Relaxed surfaces of Tb3Au3Ga8 (Immm)

Miller indices refer to the conventional cell with roughly a = 4.3 Å, b = 9.6 Å, c = 12.7 Å. A slab's termination, or an adsorbate's site, needn't be the most stable one. Unless it was free, the lattice is the bulk crystal's, which may come from another functional.

A (001) slab (6 Au, 16 Ga and 6 Tb atoms), relaxed in RPBE:
28
Lattice="4.3901 0 0 0 9.8398 0 0 0 26.7475" pbc="T T F"
Tb 0 0 7.822
Ga 2.195 2.203 7.927
Ga 2.195 7.637 7.927
Ga 0 3.615 7.951
Ga 0 6.225 7.951
Au 2.195 0 10.024
Tb 2.195 4.92 10.072
Au 0 2.112 10.179
Au 0 7.728 10.179
Ga 2.195 2.18 11.897
Ga 2.195 7.66 11.897
Ga 0 3.663 12.307
Ga 0 6.177 12.307
Tb 0 0 12.54
Tb 2.195 4.92 14.208
Ga 2.195 1.257 14.441
Ga 2.195 8.583 14.441
Ga 0 2.74 14.85
Ga 0 7.099 14.85
Au 2.195 2.808 16.568
Au 2.195 7.032 16.568
Tb 0 0 16.675
Au 0 4.92 16.724
Ga 2.195 1.305 18.797
Ga 0 2.717 18.82
Ga 0 7.123 18.82
Ga 2.195 8.535 18.797
Tb 2.195 4.92 18.925

A (001) slab with H added as an adsorbate (12 Au, 32 Ga, 1 H and 12 Tb atoms), relaxed in RPBE with the first 28 atoms held:
57
Lattice="8.7801 0 0 0 9.8398 0 0 0 26.7475" pbc="T T F"
Tb 0 0 6.572
Tb 4.39 0 6.572
Ga 2.195 2.203 6.677
Ga 6.585 2.203 6.677
Ga 0 3.615 6.701
Ga 4.39 3.615 6.701
Ga 0 6.225 6.701
Ga 4.39 6.225 6.701
Ga 2.195 7.637 6.677
Ga 6.585 7.637 6.677
Au 2.195 0 8.774
Au 6.585 0 8.774
Tb 2.195 4.92 8.822
Tb 6.585 4.92 8.822
Au 0 2.112 8.929
Au 4.39 2.112 8.929
Au 0 7.728 8.929
Au 4.39 7.728 8.929
Ga 2.195 2.18 10.647
Ga 6.585 2.18 10.647
Ga 2.195 7.66 10.647
Ga 6.585 7.66 10.647
Ga 0 3.663 11.057
Ga 4.39 3.663 11.057
Ga 0 6.177 11.057
Ga 4.39 6.177 11.057
Tb 0 0 11.29
Tb 4.39 0 11.29
Tb 2.208 4.942 12.949
Tb 6.572 4.942 12.949
Ga 2.197 1.243 13.195
Ga 6.583 1.243 13.195
Ga 2.208 8.561 13.217
Ga 6.572 8.561 13.217
Ga 0 2.717 13.557
Ga 4.39 2.746 13.591
Ga 0 7.114 13.566
Ga 4.39 7.102 13.648
Au 2.244 2.824 15.293
Au 6.536 2.824 15.293
Au 0 4.843 15.323
Tb 0 0.012 15.395
Au 2.067 7.085 15.407
Au 6.713 7.085 15.407
Tb 4.39 9.825 15.418
Au 4.39 5.034 15.503
Ga 2.199 1.366 17.542
Ga 6.581 1.366 17.542
Ga 0 2.742 17.498
Ga 4.39 2.813 17.484
Tb 2.103 4.967 17.643
Tb 6.677 4.967 17.643
Ga 0 7.497 17.61
Ga 2.337 8.606 17.638
Ga 6.443 8.606 17.638
Ga 4.39 7.05 17.699
H 0 5.923 18.382

A (001) slab with H added as an adsorbate (12 Au, 32 Ga, 1 H and 12 Tb atoms), relaxed in RPBE with the first 28 atoms held:
57
Lattice="8.7801 0 0 0 9.8398 0 0 0 26.7475" pbc="T T F"
Tb 0 0 6.572
Tb 4.39 0 6.572
Ga 2.195 2.203 6.677
Ga 6.585 2.203 6.677
Ga 0 3.615 6.701
Ga 4.39 3.615 6.701
Ga 0 6.225 6.701
Ga 4.39 6.225 6.701
Ga 2.195 7.637 6.677
Ga 6.585 7.637 6.677
Au 2.195 0 8.774
Au 6.585 0 8.774
Tb 2.195 4.92 8.822
Tb 6.585 4.92 8.822
Au 0 2.112 8.929
Au 4.39 2.112 8.929
Au 0 7.728 8.929
Au 4.39 7.728 8.929
Ga 2.195 2.18 10.647
Ga 6.585 2.18 10.647
Ga 2.195 7.66 10.647
Ga 6.585 7.66 10.647
Ga 0 3.663 11.057
Ga 4.39 3.663 11.057
Ga 0 6.177 11.057
Ga 4.39 6.177 11.057
Tb 0 0 11.29
Tb 4.39 0 11.29
Tb 2.224 4.937 13.082
Tb 6.556 4.937 13.082
Ga 2.187 8.548 13.119
Ga 6.593 8.548 13.119
Ga 2.212 1.233 13.173
Ga 6.568 1.233 13.173
Ga 0 2.705 13.518
Ga 4.39 2.743 13.603
Ga 0 7.048 13.673
Ga 4.39 7.083 13.665
Tb 0 0.012 15.267
Tb 4.39 0.059 15.303
Au 2.162 2.659 15.368
Au 6.618 2.659 15.368
Au 0 4.719 15.396
Au 2.265 7.4 15.422
Au 6.516 7.4 15.422
Au 4.39 4.603 15.754
Ga 0 7.044 16.89
Ga 4.39 6.909 17.084
Ga 0 2.412 17.38
Ga 2.27 1.03 17.56
Ga 6.51 1.03 17.56
Ga 4.39 2.599 17.787
Tb 1.898 4.795 17.782
Tb 6.883 4.795 17.782
Ga 2.194 8.225 18.102
Ga 6.586 8.225 18.102
H 0 4.973 18.892

A (001) slab with H added as an adsorbate (12 Au, 32 Ga, 1 H and 12 Tb atoms), relaxed in RPBE with the first 28 atoms held:
57
Lattice="8.7801 0 0 0 9.8398 0 0 0 26.7475" pbc="T T F"
Tb 0 0 6.572
Tb 4.39 0 6.572
Ga 2.195 2.203 6.677
Ga 6.585 2.203 6.677
Ga 0 3.615 6.701
Ga 4.39 3.615 6.701
Ga 0 6.225 6.701
Ga 4.39 6.225 6.701
Ga 2.195 7.637 6.677
Ga 6.585 7.637 6.677
Au 2.195 0 8.774
Au 6.585 0 8.774
Tb 2.195 4.92 8.822
Tb 6.585 4.92 8.822
Au 0 2.112 8.929
Au 4.39 2.112 8.929
Au 0 7.728 8.929
Au 4.39 7.728 8.929
Ga 2.195 2.18 10.647
Ga 6.585 2.18 10.647
Ga 2.195 7.66 10.647
Ga 6.585 7.66 10.647
Ga 0 3.663 11.057
Ga 4.39 3.663 11.057
Ga 0 6.177 11.057
Ga 4.39 6.177 11.057
Tb 0 0 11.29
Tb 4.39 0 11.29
Tb 2.192 4.945 13.004
Tb 6.589 4.902 13.045
Ga 6.586 8.613 13.111
Ga 2.198 1.214 13.157
Ga 6.588 1.273 13.192
Ga 2.193 8.547 13.172
Ga 0.016 2.702 13.545
Ga 4.374 2.707 13.544
Ga 4.41 7.114 13.647
Ga 8.759 7.11 13.651
Au 2.202 2.664 15.313
Au 6.581 7.35 15.342
Tb 0.013 0.1 15.407
Tb 4.38 0.1 15.411
Au 6.559 2.635 15.417
Au 2.198 7.129 15.378
Au 4.401 4.696 15.456
Au 8.764 4.659 15.482
Ga 4.437 6.973 16.939
Ga 8.744 6.962 16.917
Ga 6.599 1.009 17.62
Ga 2.201 1.366 17.624
Tb 2.21 4.606 17.581
Tb 6.581 4.845 17.634
Ga 2.219 8.612 17.611
Ga 4.515 2.54 17.865
Ga 8.674 2.549 17.863
Ga 6.601 8.178 18.09
H 2.173 7.762 18.973

A (001) slab (12 Au, 32 Ga and 12 Tb atoms), relaxed in RPBE with the first 28 atoms held:
56
Lattice="8.7801 0 0 0 9.8398 0 0 0 26.7475" pbc="T T F"
Tb 0 0 6.572
Tb 4.39 0 6.572
Ga 2.195 2.203 6.677
Ga 6.585 2.203 6.677
Ga 0 3.615 6.701
Ga 4.39 3.615 6.701
Ga 0 6.225 6.701
Ga 4.39 6.225 6.701
Ga 2.195 7.637 6.677
Ga 6.585 7.637 6.677
Au 2.195 0 8.774
Au 6.585 0 8.774
Tb 2.195 4.92 8.822
Tb 6.585 4.92 8.822
Au 0 2.112 8.929
Au 4.39 2.112 8.929
Au 0 7.728 8.929
Au 4.39 7.728 8.929
Ga 2.195 2.18 10.647
Ga 6.585 2.18 10.647
Ga 2.195 7.66 10.647
Ga 6.585 7.66 10.647
Ga 0 3.663 11.057
Ga 4.39 3.663 11.057
Ga 0 6.177 11.057
Ga 4.39 6.177 11.057
Tb 0 0 11.29
Tb 4.39 0 11.29
Tb 2.197 4.943 13.052
Tb 6.583 4.943 13.052
Ga 2.197 8.541 13.12
Ga 6.583 8.541 13.12
Ga 2.197 1.218 13.174
Ga 6.583 1.218 13.174
Ga 0 2.708 13.528
Ga 4.39 2.706 13.532
Ga 0 7.07 13.709
Ga 4.39 7.062 13.712
Tb 0 0.095 15.356
Tb 4.39 0.097 15.353
Au 2.173 2.652 15.356
Au 6.608 2.652 15.356
Au 2.196 7.458 15.443
Au 6.584 7.458 15.443
Au 4.39 4.626 15.499
Au 0 4.678 15.479
Ga 4.39 6.936 16.992
Ga 0 6.953 17.001
Ga 2.2 1.073 17.602
Ga 6.58 1.073 17.602
Tb 2.191 4.782 17.61
Tb 6.589 4.782 17.61
Ga 0 2.522 17.741
Ga 4.39 2.517 17.774
Ga 2.195 8.215 18.139
Ga 6.586 8.215 18.139
